Relaxed structures: P-4m2 AlInAs2(100) [zincblende (110)] on Ia-3d Y3Al5O12(110)

4 cells of AlInAs2(100) on 1 of Y3Al5O12(110), with [021] along [1-1-1]; the film is strained by +2.3% and +1.6% in the plane and −1.1% along its normal. The learned potential PET-MAD placed the film on the substrate, for up to three pairs of terminations. DFT then relaxed up to 6 Å on each side of the interface, with the rest of the substrate held and the rest of the film rigid, and the same atoms of each slab alone.

The interface (74 Al, 48 As, 24 In, 120 O and 30 Y atoms), relaxed in r2SCAN+rVV10:
296
Lattice="10.3752 0 0 -3.4584 9.7819 0 0 0 60.48" pbc="T T F"
O 2.892 2.296 7.557
O 6.026 1.923 7.655
Y 6.268 4.743 7.91
Al 4.393 2.214 8.323
O -0.396 4.885 8.265
O 2.365 5.058 8.334
Y 1.126 3.179 8.425
O 9.148 1.067 8.552
Al 7.525 1.707 8.645
Y 0.945 6.583 8.75
O 2.607 8.514 8.664
O 4.731 6.338 8.893
O 7.456 6.003 9.004
Al 4.174 7.964 8.958
O 7.617 3.453 9.094
O 4.798 3.785 9.085
O 1.243 1.221 9.638
O 0.262 8.615 9.628
Al -1.569 4.86 9.688
Al 10.16 0.236 9.843
Al 3.474 4.933 9.764
Al 1.756 9.605 9.883
O 5.304 8.722 10.014
O 6.725 1.007 10.106
O 4.188 1.4 10.112
O 2.338 3.563 10.45
O -0.522 6.25 10.513
O -0.543 3.616 10.642
O 2.372 6.262 10.619
Al 2.487 1.818 10.674
Y 6.206 6.728 10.749
O -2.572 8.49 10.706
Al -0.863 7.964 10.779
Y 6.189 3.144 10.909
O 4.669 4.9 11.323
O 7.504 4.935 11.351
O 9.819 0.797 11.558
O 2.14 9.021 11.573
Al 9.49 2.49 11.918
Y 0.882 4.869 11.86
Y 7.756 0.021 11.992
Al 2.604 7.348 11.967
O 2.281 1.379 12.401
O 7.802 2.295 12.389
O 4.287 7.559 12.372
O -0.493 8.421 12.492
Al 4.314 4.298 12.937
Y -2.606 9.163 12.922
Y 4.281 0.581 13
O 5.27 2.787 12.969
Al 7.79 5.514 12.973
O 6.797 6.979 12.999
O 0.138 3.12 13.198
O 1.591 6.662 13.198
O 2.621 3.998 13.341
O -0.892 5.784 13.341
O 6.45 0.593 13.862
O 5.654 9.189 13.862
Al 1.729 2.446 14.03
Al 6.917 2.446 14.03
Al 0 7.336 14.03
Al 5.188 7.336 14.03
O 7.383 4.298 14.198
O 4.721 5.483 14.198
O 0.837 0.893 14.719
O 0.892 8.889 14.719
O 3.321 1.771 14.862
O -1.592 8.011 14.862
O 8.508 2.062 15.03
O 3.596 7.72 15.03
Al 9.511 0.611 15.089
Y -0.865 4.28 15.089
Y 2.594 5.502 15.089
Al 2.594 9.171 15.089
O 1.263 3.517 15.551
O 0.467 6.264 15.551
O 6.025 2.625 15.719
O 6.08 7.157 15.719
Y 2.594 0 16.148
Al 4.323 2.446 16.148
Y 6.052 4.891 16.148
Al -2.594 7.336 16.148
O 3.925 4.11 16.577
O 8.18 5.672 16.577
O 9.209 0.083 16.745
O 2.895 9.699 16.745
Y 7.781 1.834 17.207
Al 0.865 3.057 17.207
Al 0.865 6.725 17.207
Y 4.323 7.948 17.207
O -0.837 3.518 17.266
O 2.567 6.264 17.266
O 4.021 1.276 17.434
O -2.292 8.506 17.434
O 1.166 1.358 17.577
O 0.563 8.424 17.577
O 7.054 3.833 18.098
O 5.05 5.949 18.098
Al 0 0 18.266
Al 5.188 0 18.266
Al -1.729 4.891 18.266
Al 3.458 4.891 18.266
O 1.867 3.833 18.434
O -0.138 5.949 18.434
O 6.354 1.358 18.955
O 5.751 8.424 18.955
O 9.209 1.276 19.098
O 2.895 8.506 19.098
Y 2.594 1.834 19.325
Al 6.052 3.057 19.325
O 4.35 3.518 19.266
O 7.754 6.264 19.266
Al 6.052 6.725 19.325
Y -0.865 7.948 19.325
O 4.021 0.083 19.786
O -2.292 9.699 19.786
O -1.263 4.11 19.954
O 2.992 5.672 19.954
Y 7.781 0 20.384
Al -0.865 2.446 20.384
Y 0.865 4.891 20.384
Al 2.594 7.336 20.384
O 0.837 2.625 20.813
O 0.892 7.157 20.813
O 6.45 3.517 20.981
O 5.654 6.264 20.981
Al 4.323 0.611 21.442
Y 4.323 4.28 21.442
Y 7.781 5.502 21.442
Al -2.594 9.171 21.442
O 3.321 2.062 21.502
O -1.592 7.72 21.502
O 8.508 1.771 21.67
O 3.596 8.011 21.67
O 6.025 0.893 21.813
O 6.08 8.889 21.813
O 2.196 4.298 22.333
O -0.467 5.483 22.333
Al 1.729 2.446 22.501
Al 6.917 2.446 22.501
Al 0 7.336 22.501
Al 5.188 7.336 22.501
O 1.263 0.593 22.669
O 0.467 9.189 22.669
O 7.815 3.997 23.176
O 4.276 5.796 23.182
O 5.312 3.136 23.3
O 6.785 6.674 23.292
O 0.128 2.795 23.538
O 1.592 6.988 23.534
Y 2.603 9.141 23.548
Y 9.513 0.621 23.566
Al -0.849 4.265 23.562
Al 2.564 5.524 23.555
O 7.396 1.369 24.017
O 4.722 8.411 24.064
O 2.599 2.252 24.195
O -0.891 7.539 24.17
Al 4.288 2.496 24.574
Y 6.042 4.913 24.575
Al -2.574 7.324 24.573
Y -0.863 9.776 24.581
O 4.721 0.823 24.934
O -2.982 8.982 25.038
O -0.568 4.824 25.191
O 2.264 4.953 25.185
Al 7.783 1.859 25.663
Al 4.323 7.965 25.738
O 9.451 1.267 25.828
Y 0.865 3.075 25.814
O 7.436 6.165 25.83
Y 0.823 6.688 25.825
O 2.636 8.498 25.828
O 4.622 3.669 25.855
O 7.369 3.522 25.976
O 4.677 6.281 26.046
Al 5.096 0.125 26.549
O 0.147 8.788 26.615
O 1.574 1.014 26.725
Al 3.381 4.874 26.659
Al 8.635 4.905 26.718
Al -3.361 9.688 26.699
O 6.765 1.064 26.892
O 5.304 8.746 27.042
O 2.466 3.399 27.348
O -0.773 6.355 27.289
O -0.683 3.546 27.384
O 2.248 6.126 27.519
O 4.447 1.371 27.679
Y 5.886 3.226 27.735
Y 6.311 6.66 27.734
O -2.637 8.413 27.796
Al 2.753 1.764 27.871
Al -0.911 7.979 27.902
O 7.363 4.884 28.133
O 4.433 5.057 28.293
Y 7.777 0.209 28.592
Al 9.268 2.829 28.843
O 9.787 1.051 28.988
Al 3.169 6.106 28.959
O 7.483 2.399 29.272
As 2.749 8.201 30.149
Al 0.156 8.479 30.185
As 2.711 1.072 30.295
Al 0.302 1.117 30.591
As 5.893 5.422 30.791
Al 7.374 3.339 30.853
As -0.528 3.435 31.018
As 3.71 4.856 32.279
In 3.904 2.21 32.372
In 7.435 6.888 32.431
As -0.299 7.333 32.398
In 3.919 9.208 32.391
As 6.557 9.421 32.446
In 0.89 4.993 32.489
As 6.536 1.95 32.627
As -0.252 3.331 34.428
Al 0.525 0.923 34.457
As 3.027 0.86 34.471
Al 7.546 3.306 34.491
Al 4.134 5.807 34.541
As 3.031 8.062 34.547
Al 0.517 8.322 34.509
As 6.61 5.635 34.579
In 4.056 2.15 36.553
As 6.703 2.229 36.553
In 0.597 4.596 36.553
As 3.245 4.674 36.553
In 7.514 7.041 36.553
As -0.213 7.12 36.553
In 4.056 9.486 36.553
As 6.703 9.565 36.553
As 3.104 0.797 38.6
Al 0.597 0.923 38.6
As -0.354 3.242 38.6
Al 7.514 3.369 38.6
As 6.562 5.688 38.6
Al 4.055 5.814 38.6
As 3.104 8.133 38.6
Al 0.597 8.26 38.6
In 4.056 2.15 40.648
As 6.703 2.229 40.647
In 0.597 4.596 40.648
As 3.245 4.674 40.647
In 7.514 7.041 40.648
As -0.213 7.12 40.647
In 4.056 9.486 40.648
As 6.703 9.565 40.647
As 3.104 0.797 42.695
Al 0.597 0.923 42.695
As -0.354 3.242 42.695
Al 7.514 3.369 42.695
As 6.562 5.688 42.695
Al 4.055 5.814 42.695
As 3.104 8.133 42.695
Al 0.597 8.26 42.695
In 4.056 2.15 44.742
As 6.703 2.229 44.742
In 0.597 4.596 44.742
As 3.245 4.674 44.742
In 7.514 7.041 44.742
As -0.213 7.12 44.742
In 4.056 9.486 44.742
As 6.703 9.565 44.742
As 3.104 0.797 46.789
Al 0.597 0.923 46.789
As -0.354 3.242 46.789
Al 7.514 3.369 46.789
As 6.562 5.688 46.789
Al 4.055 5.814 46.789
As 3.104 8.133 46.789
Al 0.597 8.26 46.789
In 4.069 2.157 48.813
As 6.728 2.25 48.847
In 0.61 4.603 48.813
As 3.269 4.695 48.847
In 7.527 7.048 48.813
As -0.189 7.141 48.847
In 4.069 9.494 48.813
As 6.728 9.586 48.847
As 3.107 0.794 50.895
Al 0.606 0.924 50.943
As -0.351 3.24 50.895
Al 7.523 3.369 50.943
As 6.566 5.685 50.895
Al 4.064 5.815 50.943
As 3.107 8.131 50.895
Al 0.606 8.26 50.943
In 7.769 0.061 52.445
In 4.311 2.506 52.445
In 0.852 4.952 52.445
In -2.606 7.397 52.445
As 6.825 2.39 53.086
As 3.366 4.836 53.086
As -0.092 7.281 53.086
As 6.825 9.727 53.086

The strained slab of P-4m2 AlInAs2(100) [zincblende (110)] alone (24 Al, 48 As and 24 In atoms), relaxed in r2SCAN+rVV10:
96
Lattice="10.3752 0 0 -3.4584 9.7819 0 0 0 36" pbc="T T F"
As 2.991 0.965 6.518
As -0.468 3.409 6.518
As 6.448 5.855 6.518
As 2.99 8.302 6.518
Al 0.647 1.318 7.261
Al 7.564 3.764 7.261
Al 4.104 6.21 7.26
Al 0.646 8.655 7.261
In 3.857 2.189 8.714
In 0.399 4.634 8.714
In 7.315 7.079 8.714
In 3.857 9.525 8.714
As 6.505 2.265 8.871
As 3.047 4.711 8.871
As -0.412 7.156 8.871
As 6.505 9.602 8.871
As 2.933 0.881 10.849
As -0.525 3.326 10.849
As 6.391 5.772 10.849
As 2.933 8.217 10.849
Al 0.418 0.991 10.906
Al 7.334 3.437 10.906
Al 3.875 5.882 10.906
Al 0.417 8.327 10.906
In 3.873 2.207 12.929
As 6.521 2.286 12.928
In 0.414 4.653 12.929
As 3.062 4.732 12.928
In 7.331 7.098 12.929
As -0.396 7.177 12.928
In 3.873 9.544 12.929
As 6.521 9.623 12.928
As 2.921 0.854 14.976
Al 0.414 0.981 14.976
As -0.537 3.3 14.976
Al 7.331 3.426 14.976
As 6.38 5.745 14.976
Al 3.872 5.872 14.976
As 2.921 8.191 14.976
Al 0.414 8.317 14.976
In 3.873 2.207 17.023
As 6.521 2.286 17.023
In 0.414 4.653 17.023
As 3.062 4.732 17.023
In 7.331 7.098 17.023
As -0.396 7.177 17.023
In 3.873 9.544 17.023
As 6.521 9.623 17.023
As 2.921 0.854 19.07
Al 0.414 0.981 19.07
As -0.537 3.3 19.07
Al 7.331 3.426 19.07
As 6.38 5.745 19.07
Al 3.872 5.872 19.07
As 2.921 8.191 19.07
Al 0.414 8.317 19.07
In 3.873 2.207 21.118
As 6.521 2.286 21.117
In 0.414 4.653 21.118
As 3.062 4.732 21.117
In 7.331 7.098 21.118
As -0.396 7.177 21.117
In 3.873 9.544 21.118
As 6.521 9.623 21.117
As 2.921 0.854 23.165
Al 0.414 0.981 23.165
As -0.537 3.3 23.165
Al 7.331 3.426 23.165
As 6.38 5.745 23.165
Al 3.872 5.872 23.165
As 2.921 8.191 23.165
Al 0.414 8.317 23.165
In 3.886 2.215 25.188
As 6.545 2.307 25.222
In 0.428 4.66 25.188
As 3.086 4.752 25.222
In 7.344 7.106 25.188
As -0.372 7.198 25.222
In 3.886 9.551 25.188
As 6.545 9.643 25.222
As 2.924 0.852 27.271
Al 0.423 0.981 27.319
As -0.534 3.297 27.271
Al 7.34 3.427 27.319
As 6.383 5.743 27.271
Al 3.881 5.872 27.319
As 2.924 8.188 27.271
Al 0.423 8.318 27.319
In 7.586 0.118 28.82
In 4.128 2.564 28.82
In 0.669 5.009 28.82
In 7.586 7.455 28.82
As 10.1 0.002 29.461
As 6.642 2.447 29.461
As 3.183 4.893 29.461
As -0.275 7.338 29.461

The interface (74 Al, 48 As, 24 In, 120 O and 30 Y atoms), relaxed in r2SCAN+rVV10:
296
Lattice="10.3752 0 0 -3.4584 9.7819 0 0 0 60.48" pbc="T T F"
O 2.892 2.296 7.497
O 6.026 1.923 7.595
Y 6.268 4.743 7.851
O -0.396 4.885 8.206
Al 4.393 2.214 8.263
O 2.365 5.058 8.274
Y 1.126 3.179 8.365
O 9.148 1.067 8.492
Al 7.525 1.707 8.585
O 2.607 8.514 8.604
Y 0.945 6.583 8.69
O 4.731 6.338 8.833
O 7.456 6.003 8.944
Al 4.174 7.964 8.899
O 7.617 3.453 9.034
O 4.798 3.785 9.025
O 1.243 1.221 9.578
Al -1.569 4.86 9.628
O 0.262 8.615 9.569
Al 3.474 4.933 9.704
Al 10.16 0.236 9.783
Al 1.756 9.605 9.823
O 6.725 1.007 10.046
O 5.304 8.722 9.954
O 4.188 1.4 10.052
O 2.338 3.563 10.391
O -0.522 6.25 10.454
Al 2.487 1.818 10.615
O -0.543 3.616 10.583
O 2.372 6.262 10.559
O -2.572 8.49 10.647
Y 6.206 6.728 10.689
Al -0.863 7.964 10.719
Y 6.189 3.144 10.85
O 4.669 4.9 11.263
O 7.504 4.935 11.291
O 9.819 0.797 11.498
O 2.14 9.021 11.513
Y 0.882 4.869 11.801
Y 7.756 0.021 11.933
Al 9.49 2.49 11.858
Al 2.604 7.348 11.908
O 2.281 1.379 12.341
O 7.802 2.295 12.33
O 4.287 7.559 12.312
O -0.493 8.421 12.432
Y 4.281 0.581 12.941
O 5.27 2.787 12.91
Al 4.314 4.298 12.877
Al 7.79 5.514 12.913
O 6.797 6.979 12.94
Y -2.606 9.163 12.862
O 0.138 3.12 13.138
O 1.591 6.662 13.138
O 2.621 3.998 13.281
O -0.892 5.784 13.281
O 6.45 0.593 13.802
O 5.654 9.189 13.802
Al 1.729 2.446 13.97
Al 6.917 2.446 13.97
Al 0 7.336 13.97
Al 5.188 7.336 13.97
O 7.383 4.298 14.138
O 4.721 5.483 14.138
O 0.837 0.893 14.659
O 0.892 8.889 14.659
O 3.321 1.771 14.802
O -1.592 8.011 14.802
Al 9.511 0.611 15.029
O 8.508 2.062 14.97
Y -0.865 4.28 15.029
Y 2.594 5.502 15.029
O 3.596 7.72 14.97
Al 2.594 9.171 15.029
O 1.263 3.517 15.491
O 0.467 6.264 15.491
O 6.025 2.625 15.659
O 6.08 7.157 15.659
Y 2.594 0 16.088
Al 4.323 2.446 16.088
Y 6.052 4.891 16.088
Al -2.594 7.336 16.088
O 3.925 4.11 16.517
O 8.18 5.672 16.517
O 9.209 0.083 16.685
O 2.895 9.699 16.685
Y 7.781 1.834 17.147
Al 0.865 3.057 17.147
Al 0.865 6.725 17.147
Y 4.323 7.948 17.147
O -0.837 3.518 17.206
O 2.567 6.264 17.206
O 4.021 1.276 17.374
O -2.292 8.506 17.374
O 1.166 1.358 17.517
O 0.563 8.424 17.517
O 7.054 3.833 18.038
O 5.05 5.949 18.038
Al 0 0 18.206
Al 5.188 0 18.206
Al -1.729 4.891 18.206
Al 3.458 4.891 18.206
O 1.867 3.833 18.374
O -0.138 5.949 18.374
O 6.354 1.358 18.895
O 5.751 8.424 18.895
O 9.209 1.276 19.038
O 2.895 8.506 19.038
O 4.35 3.518 19.206
O 7.754 6.264 19.206
Y 2.594 1.834 19.265
Al 6.052 3.057 19.265
Al 6.052 6.725 19.265
Y -0.865 7.948 19.265
O 4.021 0.083 19.727
O -2.292 9.699 19.727
O -1.263 4.11 19.895
O 2.992 5.672 19.895
Y 7.781 0 20.324
Al -0.865 2.446 20.324
Y 0.865 4.891 20.324
Al 2.594 7.336 20.324
O 0.837 2.625 20.753
O 0.892 7.157 20.753
O 6.45 3.517 20.921
O 5.654 6.264 20.921
Al 4.323 0.611 21.383
O 3.321 2.062 21.442
Y 4.323 4.28 21.383
Y 7.781 5.502 21.383
O -1.592 7.72 21.442
Al -2.594 9.171 21.383
O 8.508 1.771 21.61
O 3.596 8.011 21.61
O 6.025 0.893 21.753
O 6.08 8.889 21.753
O 2.196 4.298 22.274
O -0.467 5.483 22.274
Al 1.729 2.446 22.442
Al 6.917 2.446 22.442
Al 0 7.336 22.442
Al 5.188 7.336 22.442
O 1.263 0.593 22.61
O 0.467 9.189 22.61
O 7.824 4.001 23.126
O 4.283 5.792 23.124
O 5.321 3.137 23.232
O 6.777 6.677 23.254
Y 9.514 0.617 23.516
O 0.132 2.805 23.476
Al -0.839 4.285 23.514
Al 2.576 5.512 23.518
O 1.595 6.973 23.505
Y 2.601 9.122 23.477
O 7.389 1.358 23.934
O 4.719 8.405 24.009
O 2.604 2.261 24.121
O -0.908 7.561 24.107
Y 2.569 -0.001 24.479
Al 4.296 2.486 24.496
Y 6.056 4.899 24.53
Al -2.586 7.34 24.527
O 4.7 0.8 24.856
O -0.506 4.881 25.125
O -2.97 8.986 25.065
O 2.34 4.967 25.182
Al 7.782 1.847 25.57
O 9.451 1.292 25.733
Y 0.918 3.095 25.72
Al 4.332 7.933 25.679
O 4.648 3.624 25.781
O 7.501 6.171 25.811
O 2.621 8.439 25.769
O 7.414 3.516 25.905
Y 1.005 6.644 25.891
O 4.713 6.25 25.989
Al 5.117 0.117 26.454
Al -1.691 4.902 26.641
O 0.164 8.783 26.564
O 1.61 1.007 26.659
O 6.748 0.986 26.731
Al 3.472 4.876 26.736
Al 0.022 0.02 26.78
O 5.295 8.701 26.975
O 2.483 3.408 27.301
O -0.593 3.592 27.256
O -0.694 6.355 27.323
Al -1.1 7.988 27.433
O 4.442 1.299 27.642
Y 5.916 3.112 27.633
O 2.428 6.142 27.623
Y 6.237 6.602 27.703
Al 2.771 1.782 27.771
O -2.669 8.452 27.819
O 7.457 4.832 28.113
O 4.648 4.841 28.224
Y 7.729 0.151 28.515
O 9.796 0.999 28.522
Al 9.207 2.708 28.562
O 7.535 2.276 28.97
In 3.227 5.88 29.583
As 2.645 1.405 30.262
As 2.64 8.494 30.349
In 7.337 4.429 30.361
As -0.464 3.953 30.482
As 5.802 6.53 30.559
In 0.142 1.329 30.714
In 0.152 8.838 30.734
As 6.033 2.505 32.056
As 2.604 4.915 32.109
Al 6.797 0.105 32.305
Al 3.553 2.622 32.276
As -1.018 7.245 32.373
Al 0.165 5 32.513
Al 6.822 7.458 32.463
As 5.842 9.737 32.476
As 2.687 1.459 34.326
In 6.873 3.711 34.264
In 3.497 6.219 34.264
In 0.031 1.405 34.412
As -0.836 3.882 34.443
In 0.012 8.705 34.384
As 2.652 8.75 34.391
As 6.128 6.254 34.467
As 9.447 0.007 36.415
Al 6.94 0.133 36.415
As 5.989 2.452 36.415
Al 3.481 2.579 36.415
As 2.53 4.898 36.415
Al 0.023 5.024 36.415
As -0.928 7.343 36.415
Al 6.94 7.47 36.415
In 0.023 1.36 38.462
As 2.671 1.439 38.462
In 6.94 3.805 38.462
As -0.787 3.884 38.462
In 3.482 6.251 38.462
As 6.13 6.33 38.462
In 0.023 8.696 38.462
As 2.671 8.775 38.462
As 9.447 0.007 40.509
Al 6.94 0.133 40.509
As 5.989 2.452 40.509
Al 3.481 2.579 40.509
As 2.53 4.898 40.509
Al 0.023 5.024 40.509
As -0.928 7.343 40.509
Al 6.94 7.47 40.509
In 0.023 1.36 42.557
As 2.671 1.439 42.556
In 6.94 3.805 42.557
As -0.787 3.884 42.556
In 3.482 6.251 42.557
As 6.13 6.33 42.556
In 0.023 8.696 42.557
As 2.671 8.775 42.556
As 9.447 0.007 44.604
Al 6.94 0.133 44.604
As 5.989 2.452 44.604
Al 3.481 2.579 44.604
As 2.53 4.898 44.604
Al 0.023 5.024 44.604
As -0.928 7.343 44.604
Al 6.94 7.47 44.604
In 0.023 1.36 46.651
As 2.671 1.439 46.65
In 6.94 3.805 46.651
As -0.787 3.884 46.65
In 3.482 6.251 46.651
As 6.13 6.33 46.65
In 0.023 8.696 46.651
As 2.671 8.775 46.65
As 9.456 0.026 48.721
Al 6.947 0.146 48.674
As 5.997 2.471 48.721
Al 3.488 2.591 48.674
As 2.539 4.917 48.721
Al 0.03 5.037 48.674
As -0.92 7.362 48.721
Al 6.947 7.482 48.674
As 2.661 1.415 50.7
As -0.798 3.86 50.7
As 6.119 6.306 50.7
As 2.661 8.751 50.7
In 0.012 1.335 50.852
In 6.929 3.78 50.852
In 3.47 6.225 50.852
In 0.012 8.671 50.852
Al 7.162 0.451 52.329
Al 3.704 2.897 52.329
Al 0.245 5.342 52.329
Al 7.162 7.787 52.329
As 9.513 0.104 53.042
As 6.054 2.549 53.042
As 2.596 4.995 53.042
As -0.863 7.44 53.042

The strained slab of P-4m2 AlInAs2(100) [zincblende (110)] alone (24 Al, 48 As and 24 In atoms), relaxed in r2SCAN+rVV10:
96
Lattice="10.3752 0 0 -3.4584 9.7819 0 0 0 36" pbc="T T F"
As 2.797 1.638 6.536
As -0.661 4.082 6.535
As 6.256 6.528 6.536
As 2.797 8.973 6.538
In 0.284 1.752 7.184
In 7.202 4.198 7.184
In 3.743 6.644 7.184
In 0.285 9.09 7.184
As 9.457 0.044 8.729
Al 6.955 0.174 8.681
As 6 2.491 8.73
Al 3.497 2.618 8.68
As 2.542 4.935 8.729
Al 0.039 5.063 8.68
As -0.916 7.38 8.729
Al 6.956 7.509 8.68
In 0.044 1.4 10.817
As 2.705 1.494 10.778
In 6.962 3.846 10.817
As -0.753 3.94 10.778
In 3.503 6.291 10.817
As 6.163 6.386 10.778
In 0.044 8.736 10.817
As 2.705 8.831 10.778
As 9.454 0.037 12.838
Al 6.947 0.163 12.838
As 5.996 2.482 12.838
Al 3.489 2.609 12.838
As 2.538 4.928 12.838
Al 0.03 5.054 12.838
As -0.921 7.373 12.838
Al 6.947 7.5 12.838
In 0.031 1.39 14.885
As 2.679 1.469 14.884
In 6.948 3.836 14.885
As -0.78 3.914 14.884
In 3.489 6.281 14.885
As 6.137 6.36 14.884
In 0.031 8.726 14.885
As 2.679 8.805 14.884
As 9.454 0.037 16.932
Al 6.947 0.163 16.932
As 5.996 2.482 16.932
Al 3.489 2.609 16.932
As 2.538 4.928 16.932
Al 0.03 5.054 16.932
As -0.921 7.373 16.932
Al 6.947 7.5 16.932
In 0.031 1.39 18.979
As 2.679 1.469 18.979
In 6.948 3.836 18.979
As -0.78 3.914 18.979
In 3.489 6.281 18.979
As 6.137 6.36 18.979
In 0.031 8.726 18.979
As 2.679 8.805 18.979
As 9.454 0.037 21.026
Al 6.947 0.163 21.026
As 5.996 2.482 21.026
Al 3.489 2.609 21.026
As 2.538 4.928 21.026
Al 0.03 5.054 21.026
As -0.921 7.373 21.026
Al 6.947 7.5 21.026
In 0.031 1.39 23.074
As 2.679 1.469 23.073
In 6.948 3.836 23.074
As -0.78 3.914 23.073
In 3.489 6.281 23.074
As 6.137 6.36 23.073
In 0.031 8.726 23.074
As 2.679 8.805 23.073
As 9.463 0.056 25.143
Al 6.954 0.176 25.097
As 6.005 2.502 25.143
Al 3.496 2.621 25.097
As 2.546 4.947 25.143
Al 0.037 5.067 25.097
As -0.912 7.393 25.143
Al 6.954 7.512 25.097
As 2.668 1.445 27.123
As -0.79 3.89 27.123
As 6.127 6.336 27.123
As 2.668 8.781 27.123
In 0.019 1.365 27.275
In 6.936 3.81 27.275
In 3.478 6.256 27.275
In 0.019 8.701 27.275
Al 7.17 0.481 28.752
Al 3.711 2.927 28.752
Al 0.253 5.372 28.752
Al 7.17 7.818 28.752
As 9.52 0.134 29.465
As 6.062 2.579 29.465
As 2.603 5.025 29.465
As -0.855 7.47 29.465
